Relaxed point defects in TaLiCu2O4 (C2/c)

Each is one defect in a periodic cell, named by the atoms that it adds and removes. Nearby atoms may have rearranged, and its site needn't be the most stable one. Unless it was free, the lattice is the bulk crystal's, which may come from another functional.

Ta in place of one Li atom (Cu20Li9O40Ta11, charge +4), loosely relaxed in r2SCAN:
80
Lattice="-7.647 -3.08 4.9558 2.9039 -3.08 10.0118 -6.0659 9.24 -0.0334" pbc="T T T"
Ta -0.448 0.688 1.249
Cu -3.448 2.313 1.22
Li -6.466 6.856 1.226
O -1.631 2.341 1.631
O -1.721 -0.653 1.823
O -5.967 3.695 3.135
O -5.961 7.011 3.247
O -5.989 0.846 3.294
Ta -7.231 2.215 3.513
Cu -4.197 3.775 3.694
Li -7.247 5.423 3.663
Cu -10.327 6.898 3.711
Ta -1.19 -0.986 3.83
Cu -4.229 0.678 3.756
Li -1.243 2.26 3.821
O -8.562 6.972 4.146
O -2.44 3.937 4.156
O -2.463 0.657 4.306
O -8.545 0.85 4.293
O -8.482 3.687 4.302
O -12.822 5.543 5.598
O -0.728 -0.684 5.694
O -6.797 2.274 5.661
O -6.712 5.313 5.727
O -6.809 -0.781 5.817
Cu -4.988 -0.771 6.201
Ta -7.996 0.723 6.216
Ta -2.015 0.975 6.244
Cu -11.015 2.365 6.155
Ta -8.01 4.095 6.202
Cu -11.088 5.411 6.221
Cu -4.952 5.424 6.157
Li -1.991 -2.299 6.261
Cu 1.003 -0.699 6.314
Cu -5.027 2.33 6.255
Li -1.957 3.796 6.262
O -9.243 2.273 6.744
O -3.269 2.294 6.688
O -9.33 5.3 6.66
O -3.249 -0.662 6.8
O -3.219 5.489 6.779
O -7.586 -2.418 8.101
O -1.499 0.671 8.142
O -7.524 0.847 8.145
O -7.558 3.687 8.104
O -1.468 -2.261 8.285
Cu -11.84 3.844 8.626
Cu -5.849 -2.332 8.738
Cu 0.296 -2.325 8.717
Ta -2.756 -0.969 8.71
Cu -5.747 0.788 8.698
Cu 0.243 0.784 8.738
Li -2.741 2.334 8.709
Cu -5.815 3.751 8.729
Ta -2.773 5.176 8.671
Li -8.828 5.446 8.712
Ta -8.854 2.232 8.876
O -4.078 -2.229 9.144
O -4.061 3.928 9.183
O 2.035 -2.411 9.338
O -4.004 0.698 9.293
O -10.095 3.728 9.259
O -8.351 -0.836 10.718
O -2.292 -0.67 10.651
O -8.325 2.409 10.69
O -2.301 -3.91 10.766
O -2.224 2.309 10.771
Cu -6.586 -0.754 11.123
Cu -0.552 -3.816 11.222
Li -3.543 -2.319 11.151
Ta -3.478 0.996 11.155
Ta -9.674 4.1 11.247
Cu -6.583 2.355 11.295
O -4.882 -3.857 11.707
O -4.839 -0.696 11.71
O -4.814 2.206 11.671
O -9.174 3.784 13.125
O -9.084 0.852 13.275
Li -4.339 -3.876 13.683
Cu -7.333 0.667 13.723

Ta in place of one Li atom (Cu20Li9O40Ta11, charge +3, atomic moments summing to 0.8 μB), loosely relaxed in r2SCAN:
80
Lattice="-7.647 -3.08 4.9558 2.9039 -3.08 10.0118 -6.0659 9.24 -0.0334" pbc="T T T"
Li -6.534 6.855 1.208
Cu -3.447 2.239 1.258
O -1.632 2.274 1.658
O -1.667 -0.585 1.824
O -5.987 3.682 3.151
O -5.97 7.011 3.226
O -5.994 0.835 3.302
Ta -7.264 2.172 3.558
Li -7.281 5.424 3.646
Cu -4.225 0.697 3.739
Cu -4.237 3.713 3.746
Cu -10.329 6.899 3.7
Ta -1.194 -0.976 3.801
Li -1.218 2.242 3.844
O -2.468 3.882 4.136
O -8.567 6.985 4.13
O -2.466 0.66 4.314
O -8.57 0.842 4.277
O -8.474 3.727 4.289
O -12.779 5.492 5.59
O -0.724 -0.675 5.679
O -6.842 2.281 5.686
O -6.69 5.367 5.688
O -6.815 -0.727 5.836
Cu -11.066 2.519 6.056
Cu -4.939 5.44 6.149
Ta -7.919 -2.352 6.225
Ta -2.024 0.971 6.248
Cu -5.055 2.327 6.248
Ta -7.968 4.133 6.187
Cu -11.053 5.389 6.23
Li -1.98 -2.273 6.252
Cu -5.006 -0.724 6.265
Cu 1.026 -0.738 6.267
Ta -8.157 0.764 6.308
O -9.287 5.346 6.647
O -3.291 2.281 6.683
O -9.326 2.411 6.674
O -3.243 -0.67 6.819
O -3.211 5.47 6.77
O -7.567 3.697 8.08
O -7.561 -2.411 8.155
O -1.505 0.676 8.151
O -7.456 0.849 8.185
O -1.428 -2.257 8.289
Cu -11.844 3.868 8.614
Cu 0.33 -2.36 8.737
Cu -5.81 -2.338 8.749
Ta -2.725 -0.978 8.731
Li -2.774 2.323 8.722
Cu -5.827 3.76 8.707
Ta -2.797 5.172 8.656
Li -8.8 5.425 8.708
Cu -5.721 0.729 8.751
Cu 0.221 0.82 8.762
Ta -8.917 2.188 8.751
O -4.04 -2.248 9.154
O -4.077 3.914 9.185
O -3.978 0.664 9.314
O -10.11 3.751 9.262
O 2.06 -2.429 9.384
O -8.351 2.405 10.626
O -8.356 -0.841 10.74
O -2.28 -0.678 10.672
O -2.254 -3.898 10.775
O -2.277 2.313 10.772
Cu -6.59 -0.726 11.139
Cu -0.509 -3.738 11.243
Li -3.561 -2.346 11.166
Li -9.578 0.735 11.194
Ta -3.49 0.975 11.191
Cu -6.614 2.27 11.224
Ta -9.597 4.064 11.211
O -4.859 -3.921 11.665
O -4.845 -0.716 11.737
O -4.851 2.181 11.665
O -9.173 3.761 13.128
O -9.095 0.85 13.277
Li -4.349 -3.88 13.677
Cu -7.337 0.683 13.72

Ta in place of one Cu atom (Cu19Li10O40Ta11, charge +4), loosely relaxed in r2SCAN:
80
Lattice="-7.647 -3.08 4.9558 2.9039 -3.08 10.0118 -6.0659 9.24 -0.0334" pbc="T T T"
Cu -3.423 2.326 1.21
Li -6.466 6.93 1.161
O -1.657 2.195 1.722
O -1.648 -0.645 1.848
O -5.981 3.732 3.093
O -5.894 0.844 3.304
O -5.963 7.004 3.294
Ta -1.293 -1.013 3.714
Cu -4.121 0.71 3.735
Ta -7.246 2.112 3.703
Li -1.274 2.395 3.723
Cu -4.248 3.779 3.72
Li -7.237 5.352 3.71
Cu -10.386 7.008 3.707
Li -7.049 -0.703 3.881
O -8.513 3.712 4.237
O -2.496 3.909 4.187
O -8.6 6.97 4.21
O -2.34 0.67 4.31
O -0.309 -0.435 5.478
O -6.762 2.405 5.606
O -12.852 5.497 5.56
O -6.676 -0.83 5.802
O -6.8 5.363 5.77
Cu -4.878 -0.684 6.081
Cu -11.046 2.366 6.135
Cu -11.103 5.324 6.103
Ta -7.964 -2.115 6.211
Li -7.995 0.749 6.211
Ta -1.935 1.012 6.24
Cu -5.016 2.346 6.236
Ta -8.045 4.012 6.167
Li -2.137 -2.453 6.267
Cu -5.068 5.48 6.276
O -3.227 2.264 6.648
O -9.377 5.258 6.644
O -3.122 -0.676 6.702
O -9.302 2.358 6.723
O -3.311 5.609 6.786
Cu 0.811 -1.232 6.982
O -7.256 -2.509 8.141
O -1.477 0.588 8.136
O -7.567 3.716 8.085
O -7.531 0.831 8.28
O -1.608 -2.278 8.399
Cu -5.752 0.868 8.649
Ta -8.859 2.102 8.625
Cu -11.834 3.841 8.554
Ta -2.847 -0.894 8.67
Li -2.734 2.393 8.741
Cu -5.818 3.751 8.666
Ta -2.809 5.242 8.703
Li -8.701 5.268 8.658
Cu 0.266 0.568 8.766
Cu 0.159 -2.422 8.951
O -4.481 -2.052 9.028
O -4.069 3.93 9.116
O -10.1 3.747 9.162
O -4.016 0.702 9.255
O 1.982 -2.394 9.397
Ta -6.073 -2.853 9.656
O -2.274 -0.653 10.56
O -8.402 2.516 10.593
O -2.311 -3.855 10.794
O -8.258 -0.772 10.795
O -2.255 2.281 10.768
O -5.102 -3.872 11.032
Ta -9.617 4.018 11.109
Cu -6.513 -0.694 11.201
Li -9.648 0.813 11.171
Ta -3.543 0.995 11.204
Cu -6.638 2.406 11.189
Cu -0.539 -3.735 11.309
Li -3.144 -2.205 11.398
O -4.879 2.239 11.627
O -4.777 -0.701 11.745
O -9.242 3.885 13.048
O -9.108 0.94 13.2
Cu -7.352 0.822 13.667
O -5.612 -2.305 14.072

Ta in place of one Cu atom (Cu19Li10O40Ta11, charge +3, atomic moments summing to 0.9 μB), loosely relaxed in r2SCAN:
80
Lattice="-7.647 -3.08 4.9558 2.9039 -3.08 10.0118 -6.0659 9.24 -0.0334" pbc="T T T"
Cu -3.417 2.336 1.214
Li -6.468 6.929 1.166
O -1.651 2.203 1.724
O -1.652 -0.639 1.846
O -5.973 3.751 3.11
O -5.896 0.85 3.294
O -5.999 6.969 3.276
Ta -1.279 -1.021 3.712
Cu -4.125 0.718 3.736
Ta -7.254 2.118 3.687
Li -1.255 2.386 3.731
Cu -4.24 3.791 3.726
Li -7.248 5.358 3.712
Cu -10.392 7.008 3.706
Li -7.049 -0.699 3.874
O -8.512 3.716 4.242
O -2.486 3.896 4.188
O -8.61 6.98 4.216
O -2.346 0.675 4.306
O -0.319 -0.432 5.466
O -6.764 2.407 5.603
O -12.854 5.498 5.562
O -6.678 -0.826 5.793
O -6.806 5.366 5.773
Cu -4.881 -0.676 6.079
Cu -11.043 2.368 6.141
Cu -11.114 5.307 6.131
Ta -7.963 -2.113 6.22
Li -7.989 0.754 6.211
Ta -1.928 1.028 6.229
Cu -5.027 2.332 6.24
Li -2.006 3.881 6.224
Ta -8.04 4.004 6.173
Li -2.165 -2.457 6.261
Cu -5.068 5.485 6.262
O -9.376 5.248 6.643
O -3.129 -0.679 6.707
O -3.246 2.254 6.663
O -9.294 2.353 6.728
O -3.311 5.597 6.786
Cu 0.794 -1.23 6.951
O -7.271 -2.508 8.124
O -1.469 0.595 8.128
O -7.565 3.719 8.092
O -7.52 0.832 8.282
O -1.595 -2.279 8.394
Cu -11.84 3.804 8.52
Ta -8.857 2.097 8.636
Ta -2.835 -0.889 8.666
Cu -5.747 0.86 8.673
Li -2.738 2.388 8.744
Cu -5.818 3.747 8.674
Ta -2.809 5.245 8.705
Li -8.709 5.275 8.658
Cu 0.275 0.578 8.751
Cu 0.169 -2.413 8.943
O -4.424 -2.062 9.023
O -4.07 3.931 9.122
O -10.092 3.72 9.169
O -4.002 0.707 9.262
O 1.985 -2.396 9.4
Ta -6.042 -2.861 9.623
O -2.267 -0.651 10.568
O -8.401 2.506 10.602
O -2.309 -3.864 10.79
O -8.305 -0.728 10.812
O -2.251 2.284 10.767
O -5.088 -3.867 11.052
Ta -9.634 4.021 11.099
Cu -6.516 -0.669 11.165
Ta -3.538 0.998 11.218
Cu -6.642 2.388 11.2
Cu -0.54 -3.739 11.307
Li -3.149 -2.207 11.384
O -4.876 2.244 11.625
O -4.764 -0.667 11.765
O -9.246 3.881 13.047
O -9.113 0.94 13.213
Cu -7.352 0.813 13.662
O -5.605 -2.308 14.081

One interstitial Li atom (Cu40Li21O80Ta20, charge +1), loosely relaxed in r2SCAN:
161
Lattice="10.5508 6.16 5.056 -1.581 12.32 4.9892 -9.228 -3.08 9.9449" pbc="T T T"
Ta -0.4 0.933 1.246
O 0.077 0.664 3.167
O 6.134 3.751 3.205
O 0.073 6.819 3.154
O 0.145 3.919 3.345
Li -1.161 2.309 3.749
Ta -1.189 5.208 3.76
Li 4.884 5.401 3.778
Cu 1.814 6.883 3.757
Li -1.185 8.481 3.751
Cu 1.856 3.817 3.978
O -2.483 3.912 4.146
O 3.573 6.982 4.192
O -2.446 0.653 4.306
O 3.643 3.749 4.375
O -0.714 5.491 5.667
O 5.316 8.559 5.7
O -0.731 11.643 5.669
O -0.679 2.245 5.797
O 5.395 5.348 5.848
O -0.679 8.408 5.801
Cu -4.985 -0.722 6.209
Ta -1.985 0.964 6.233
Cu 1.083 2.365 6.245
Li -1.98 3.833 6.233
Li 4.039 6.928 6.24
Ta -1.978 7.131 6.247
Cu 1.08 8.526 6.24
Li -1.979 9.997 6.235
Ta 4.113 4.055 6.297
Cu 1.033 5.429 6.272
Cu 7.155 5.463 6.282
Ta 4.088 10.206 6.269
Cu 1.011 11.595 6.281
Cu 6.985 8.265 6.426
O -3.285 2.249 6.656
O 2.794 5.328 6.714
O 8.798 8.347 6.742
O -3.276 8.413 6.671
O 2.772 11.477 6.709
O -3.232 5.491 6.795
O 2.819 8.573 6.846
O -3.227 11.643 6.808
O -1.513 0.663 8.152
O 4.56 3.742 8.213
O -1.507 6.825 8.157
O 4.558 9.9 8.189
O -1.468 3.904 8.289
O 4.594 6.991 8.345
O -1.461 10.064 8.298
O 4.609 13.149 8.357
Cu -5.774 0.696 8.687
Li -2.772 2.31 8.723
Cu -5.838 3.804 8.723
Cu 0.294 3.794 8.726
Ta -2.77 5.183 8.72
Cu -5.78 6.869 8.677
Cu 6.364 6.868 8.747
Li -2.769 8.476 8.726
Cu 0.301 9.956 8.724
Ta -2.763 11.341 8.74
Li 3.298 5.4 8.775
Cu 0.234 6.875 8.766
Ta 3.293 8.271 8.761
Cu 6.297 9.94 8.799
Li 3.298 11.564 8.761
Cu 0.236 13.019 8.77
Cu 6.375 13.047 8.765
Ta 3.308 14.437 8.778
Cu 6.297 16.122 8.794
O -4.072 3.903 9.148
O 1.996 6.991 9.2
O -4.065 10.064 9.163
O 1.997 13.16 9.196
O 8.06 16.227 9.227
O -4.037 0.656 9.3
O 2.033 3.748 9.337
O -4.038 6.817 9.276
O 2.04 9.907 9.337
O 8.118 12.982 9.368
O -8.323 2.451 10.61
O -2.306 5.494 10.638
O 3.758 8.577 10.692
O -2.299 11.65 10.655
O 3.773 14.738 10.706
O -8.274 -0.893 10.752
O -2.247 2.239 10.779
O 3.802 5.331 10.838
O -2.273 8.403 10.777
O 3.81 11.5 10.822
Cu -6.47 -0.951 11.094
Cu -6.544 2.601 11.139
Ta -3.556 0.967 11.221
Cu -0.491 2.354 11.215
Li -3.536 3.842 11.216
Cu -6.566 5.433 11.171
Cu -0.563 5.448 11.247
Ta -3.588 7.128 11.194
Cu -6.641 8.526 11.227
Cu -0.512 8.507 11.225
Li -3.566 9.999 11.224
Ta 2.516 10.215 11.248
Ta 2.499 4.049 11.258
Li 2.504 6.919 11.256
Cu 5.5 8.524 11.296
Cu -0.559 11.601 11.263
Cu 5.574 11.6 11.256
Li 2.5 13.089 11.261
Cu 5.51 14.682 11.308
Li -8.396 0.796 11.541
O -4.835 2.276 11.644
O -4.878 8.412 11.645
O 1.199 5.332 11.695
O 1.204 11.483 11.686
O -4.829 5.487 11.78
O 1.238 8.572 11.823
O -4.822 11.654 11.789
O 1.245 14.743 11.84
O -3.118 6.823 13.115
O 2.968 3.742 13.183
O 2.965 9.902 13.181
O -3.045 3.923 13.293
O -9.114 6.986 13.253
O 3.004 6.994 13.348
O -3.053 10.066 13.281
O 3.005 13.148 13.32
Cu -1.326 6.897 13.492
Cu -1.285 3.772 13.71
Ta -4.36 5.194 13.708
Cu -7.35 6.88 13.684
Ta 1.707 8.29 13.729
Li -4.368 8.474 13.703
Cu -7.421 9.961 13.723
Cu -1.292 9.96 13.713
Ta -4.353 11.351 13.712
Li 1.705 11.564 13.738
Cu -1.354 13.046 13.744
Li 1.719 5.39 13.755
Ta 1.706 14.429 13.757
Cu 4.72 16.114 13.803
O -5.656 10.068 14.149
O 0.375 6.998 14.155
O 0.405 13.147 14.188
O 0.453 3.741 14.327
O -5.607 6.827 14.285
O 0.446 9.897 14.333
O -3.872 11.657 15.632
O 2.171 14.735 15.68
O -3.869 8.435 15.794
O 2.217 11.512 15.799
Li -0.367 6.953 15.882
Li -5.177 9.998 16.207
Ta 0.924 10.236 16.244
Li 0.919 13.098 16.245
Cu -2.166 8.778 16.313
Cu -2.143 11.591 16.259
O -0.377 11.505 16.691
O -0.382 8.604 16.825
O -6.369 11.634 16.784
O -0.337 14.733 16.82
Ta 0.135 14.426 18.735

One interstitial Cu atom (Cu41Li20O80Ta20, charge +1), relaxed in r2SCAN:
161
Lattice="10.5508 6.16 5.056 -1.581 12.32 4.9892 -9.228 -3.08 9.9449" pbc="T T T"
Ta -0.372 0.896 1.254
O 0.087 0.645 3.178
O 6.139 3.749 3.206
O 0.073 6.825 3.156
O 0.144 3.921 3.348
Cu 1.817 6.874 3.749
Li -1.161 2.299 3.76
Ta -1.186 5.21 3.77
Li 4.89 5.4 3.777
Li -1.186 8.48 3.753
Cu 1.873 3.817 3.916
O -2.481 3.915 4.152
O 3.573 6.976 4.189
O -2.442 0.643 4.314
O 3.646 3.75 4.368
O -0.712 5.49 5.671
O 5.3 8.554 5.702
O -0.73 11.626 5.667
O -0.676 2.241 5.8
O 5.397 5.347 5.845
O -0.681 8.407 5.803
Cu -4.979 -0.722 6.212
Ta -1.979 0.958 6.24
Cu 1.087 2.364 6.242
Li -1.978 3.83 6.238
Li 4.038 6.928 6.241
Cu 1.077 8.523 6.244
Li -1.979 9.987 6.24
Ta 4.111 4.057 6.29
Cu 1.033 5.433 6.278
Cu 7.157 5.443 6.29
Ta -1.98 7.132 6.254
Ta 4.074 10.204 6.265
Cu 1.009 11.589 6.285
Cu 6.963 8.246 6.434
O -3.279 2.244 6.662
O 2.796 5.332 6.711
O -3.277 8.411 6.681
O 2.768 11.478 6.715
O -3.228 5.489 6.802
O 8.78 8.267 6.781
O 2.814 8.572 6.85
O -3.223 11.617 6.817
O -1.508 0.662 8.158
O 4.563 3.749 8.208
O -1.502 6.822 8.162
O 4.563 9.902 8.182
O -1.462 3.903 8.292
O 4.602 6.991 8.343
O -1.46 10.054 8.309
O 4.611 13.148 8.354
Cu -5.762 0.701 8.688
Li -2.767 2.309 8.727
Cu -5.83 3.808 8.729
Cu 0.3 3.797 8.727
Ta -2.765 5.181 8.727
Cu -5.774 6.874 8.68
Li -2.765 8.469 8.736
Cu 0.304 9.95 8.728
Li 3.301 5.403 8.773
Cu 0.239 6.877 8.77
Cu 6.369 6.859 8.752
Ta 3.302 8.273 8.762
Cu 6.302 9.944 8.792
Ta -2.765 11.328 8.75
Li 3.306 11.565 8.76
Cu 0.243 13.018 8.784
Cu 6.374 13.048 8.769
Ta 3.313 14.437 8.779
Cu 6.298 16.117 8.798
O -4.065 3.901 9.157
O 2.001 6.994 9.202
O -4.065 10.052 9.178
O 2.004 13.16 9.203
O 8.06 16.221 9.229
O -4.027 0.656 9.304
O 2.038 3.754 9.34
O -4.032 6.815 9.282
O 2.046 9.914 9.333
O 8.116 12.984 9.378
O -8.328 2.463 10.616
O -2.299 5.493 10.643
O 3.765 8.583 10.691
O -2.295 11.642 10.665
O 3.776 14.741 10.704
O -8.278 -0.9 10.753
O -2.25 2.243 10.783
O 3.808 5.339 10.836
O -2.266 8.4 10.788
O 3.817 11.505 10.821
Cu -6.485 -0.906 11.127
Ta -3.553 0.967 11.224
Cu -0.492 2.358 11.212
Cu -6.56 2.55 11.176
Li -3.536 3.841 11.221
Cu -6.557 5.445 11.165
Ta -3.583 7.127 11.201
Cu -6.636 8.53 11.23
Cu -0.503 8.515 11.224
Li -3.561 9.995 11.237
Ta 2.519 10.224 11.241
Ta 2.51 4.054 11.259
Cu -0.557 5.447 11.252
Li 2.509 6.924 11.257
Cu 5.507 8.525 11.297
Cu -0.555 11.602 11.27
Cu 5.58 11.604 11.259
Li 2.508 13.095 11.262
Cu 5.511 14.686 11.313
Li -8.593 0.789 11.481
O -4.873 8.411 11.65
O -4.836 2.269 11.652
O 1.206 5.333 11.696
O 1.211 11.493 11.686
O -4.823 5.484 11.78
O 1.247 8.584 11.821
O -4.817 11.651 11.797
O 1.249 14.747 11.837
O -3.118 6.822 13.123
O 2.968 3.74 13.186
O -9.117 6.989 13.249
O 2.974 9.914 13.179
O -3.042 3.924 13.296
O 3.02 7.004 13.344
O -3.047 10.063 13.292
O 3.013 13.158 13.317
Cu -1.329 6.888 13.522
Cu -1.281 3.773 13.71
Ta -4.362 5.19 13.708
Cu -7.354 6.879 13.677
Ta 1.732 8.308 13.727
Li -4.359 8.473 13.712
Cu -7.421 9.962 13.724
Cu -1.284 9.966 13.72
Ta -4.347 11.349 13.719
Li 1.712 11.576 13.732
Cu -1.348 13.048 13.748
Li 1.723 5.392 13.759
Ta 1.713 14.438 13.755
Cu 4.722 16.113 13.806
O 0.403 6.997 14.118
O -5.657 10.074 14.151
O 0.412 13.156 14.184
O 0.453 3.734 14.334
O -5.614 6.821 14.282
O 0.455 9.904 14.338
O -3.868 11.657 15.639
O 2.177 14.742 15.68
O -3.893 8.442 15.782
O 2.228 11.538 15.788
Cu -0.629 6.942 15.88
Li -5.185 9.994 16.206
Ta 0.944 10.261 16.244
Li 0.924 13.112 16.239
Cu -2.192 8.788 16.3
Cu -2.134 11.607 16.258
O -0.364 11.527 16.683
O -0.404 8.674 16.844
O -6.37 11.638 16.788
O -0.337 14.735 16.815
Ta 0.126 14.423 18.723

One Cu vacancy (Cu39Li20O80Ta20, charge -1), loosely relaxed in r2SCAN:
159
Lattice="10.5508 6.16 5.056 -1.581 12.32 4.9892 -9.228 -3.08 9.9449" pbc="T T T"
Ta -0.357 0.956 1.314
O 0.038 0.654 3.165
O 6.151 3.771 3.195
O 0.067 6.834 3.171
O 0.119 3.932 3.302
Li -1.154 2.296 3.745
Cu 1.887 3.892 3.722
Ta -1.196 5.194 3.738
Li -1.185 8.485 3.74
Li 4.89 5.398 3.776
Cu 1.812 6.872 3.778
O -2.49 3.908 4.173
O 3.577 6.994 4.207
O -2.449 0.677 4.326
O 3.614 3.76 4.344
O -0.724 5.5 5.661
O 5.356 8.577 5.696
O -0.714 11.649 5.665
O -0.687 2.275 5.819
O 5.39 5.346 5.836
O -0.682 8.406 5.802
Cu -4.986 -0.712 6.204
Ta -1.977 0.973 6.233
Li -1.99 3.843 6.236
Ta -1.989 7.129 6.231
Cu 1.083 8.524 6.239
Li -1.987 10 6.238
Cu 1.043 11.571 6.198
Cu 1.047 2.447 6.327
Ta 4.108 4.043 6.266
Cu 1.024 5.432 6.268
Cu 7.158 5.424 6.264
Li 4.088 6.921 6.27
Cu 7.104 8.518 6.294
Ta 4.096 10.207 6.276
O -3.285 2.252 6.679
O 2.792 5.324 6.698
O -3.298 8.402 6.654
O 8.866 8.407 6.734
O 2.789 11.485 6.682
O -3.246 5.494 6.805
O 2.83 8.57 6.842
O -3.239 11.628 6.801
O -1.511 0.668 8.165
O 4.569 3.746 8.196
O -1.516 6.831 8.155
O 4.555 9.904 8.197
O -1.47 3.92 8.301
O 4.603 6.99 8.332
O -1.456 10.048 8.292
O 4.576 13.161 8.324
Cu -5.77 0.709 8.709
Li -2.775 2.317 8.736
Cu -5.837 3.792 8.732
Cu 0.298 3.795 8.719
Ta -2.774 5.2 8.729
Cu -5.774 6.884 8.681
Li -2.792 8.506 8.722
Cu 0.295 9.859 8.728
Ta -2.695 11.393 8.721
Li 3.301 5.392 8.76
Cu 0.23 6.891 8.758
Cu 6.367 6.874 8.765
Ta 3.297 8.267 8.767
Cu 6.297 9.958 8.799
Li 3.256 11.594 8.768
Cu 6.34 13.068 8.756
Ta 3.197 14.388 8.763
Cu 6.298 16.113 8.797
O -4.05 10.124 9.143
O -4.075 3.919 9.165
O 1.997 6.98 9.196
O 2.001 13.118 9.215
O 8.06 16.211 9.233
O -4.027 0.663 9.308
O 2.036 3.747 9.341
O -4.037 6.831 9.3
O 2.032 9.883 9.339
O 8.089 12.986 9.364
O -8.366 2.418 10.625
O -8.32 -0.825 10.744
O -2.303 5.506 10.651
O 3.764 8.566 10.691
O -2.303 11.66 10.675
O 3.739 14.736 10.686
O -2.261 2.26 10.78
O 3.803 5.334 10.824
O -2.263 8.418 10.787
O 3.795 11.479 10.835
Cu -6.553 -0.698 11.14
Cu -6.624 2.357 11.235
Cu -0.5 2.361 11.221
Li -3.557 3.843 11.226
Cu -6.562 5.443 11.193
Ta -3.563 7.137 11.222
Cu -6.628 8.539 11.229
Cu -0.498 8.531 11.219
Li -3.571 10.022 11.203
Li 2.44 13.08 11.206
Ta -3.549 0.972 11.255
Ta 2.501 4.052 11.266
Cu -0.563 5.448 11.263
Li 2.503 6.919 11.262
Cu 5.502 8.513 11.304
Ta 2.492 10.203 11.256
Cu 5.561 11.604 11.255
Cu 5.487 14.69 11.278
Cu -0.598 11.539 11.362
O -4.859 2.261 11.662
O 1.198 5.333 11.698
O -4.865 8.419 11.656
O 1.185 11.463 11.721
O -4.82 5.501 11.795
O 1.244 8.561 11.836
O -4.829 11.667 11.803
O 1.228 14.756 11.848
O -3.095 6.834 13.145
O 2.974 3.746 13.182
O 2.972 9.896 13.181
O -3.04 3.924 13.289
O -9.121 7.008 13.26
O 3.017 6.985 13.323
O -3.054 10.078 13.284
O 3.012 13.15 13.31
Cu -1.279 3.79 13.738
Ta -4.35 5.195 13.718
Cu -7.359 6.89 13.699
Li -4.354 8.487 13.72
Cu -7.421 9.961 13.735
Cu -1.285 9.972 13.703
Ta -4.358 11.361 13.724
Li 1.7 5.387 13.771
Cu -1.354 6.885 13.755
Ta 1.718 8.266 13.759
Li 1.716 11.558 13.754
Cu -1.347 13.044 13.753
Ta 1.719 14.434 13.751
Cu 4.74 16.154 13.772
O 0.408 6.995 14.188
O -5.653 10.071 14.158
O 0.417 13.154 14.197
O 0.459 3.728 14.344
O -5.609 6.821 14.294
O 0.453 9.902 14.327
O -3.879 11.66 15.645
O 2.183 14.745 15.678
O -3.837 8.411 15.777
O 2.227 11.494 15.812
Li 0.926 6.913 16.246
Cu -2.076 8.525 16.21
Li -5.14 10.01 16.222
Ta 0.926 10.21 16.247
Cu -2.14 11.61 16.255
Li 0.926 13.09 16.256
O -0.375 11.493 16.679
O -0.336 8.579 16.817
O -6.41 11.665 16.775
O -0.34 14.741 16.816
Ta 0.105 14.442 18.749
